Relaxed crystal structures

CaHf4N5 (R-3m), relaxed in r2SCAN:
{"group": "R-3m", "cell": {"a": 3.229, "c": 80.377}, "sites": [["Ca", "6c", 0, 0, 0.0511], ["Hf", "6c", 0, 0, 0.35], ["Hf", "6c", 0, 0, 0.2477], ["Hf", "6c", 0, 0, 0.4517], ["Hf", "6c", 0, 0, 0.1506], ["N", "3a", 0, 0, 0], ["N", "6c", 0, 0, 0.3022], ["N", "6c", 0, 0, 0.4044], ["N", "6c", 0, 0, 0.102], ["N", "6c", 0, 0, 0.1989], ["N", "3b", 0, 0, 0.5]]}
